Relaxed crystal structures

DyZnAsO (P4/nmm), relaxed in r2SCAN:
{"group": "P4/nmm", "origin": 2, "cell": {"a": 3.927, "c": 8.862}, "sites": [["Dy", "2c", 0.25, 0.25, 0.3776], ["Zn", "2a", 0.75, 0.25, 0], ["O", "2b", 0.75, 0.25, 0.5], ["As", "2c", 0.25, 0.25, 0.819]]}

CsEr2Cu3Se5 (Cmcm), relaxed in r2SCAN:
{"group": "Cmcm", "cell": {"a": 4.09, "b": 14.577, "c": 17.254}, "sites": [["Cs", "4c", 0, 0.0609, 0.25], ["Er", "8f", 0, 0.1932, 0.5919], ["Cu", "4c", 0, 0.344, 0.25], ["Cu", "8f", 0, 0.4184, 0.5316], ["Se", "4c", 0, 0.7628, 0.25], ["Se", "8f", 0, 0.1683, 0.0689], ["Se", "8f", 0, 0.4372, 0.1121]]}

PbTbCuSe3 (Pnma), relaxed in r2SCAN:
{"group": "Pnma", "cell": {"a": 10.653, "b": 4.06, "c": 13.563}, "sites": [["Pb", "4c", 0.2207, 0.25, 0.004], ["Tb", "4c", 0.4792, 0.25, 0.2422], ["Cu", "4c", 0.2648, 0.25, 0.7217], ["Se", "4c", 0.0914, 0.25, 0.606], ["Se", "4c", 0.2334, 0.25, 0.3294], ["Se", "4c", 0.4525, 0.25, 0.6155]]}
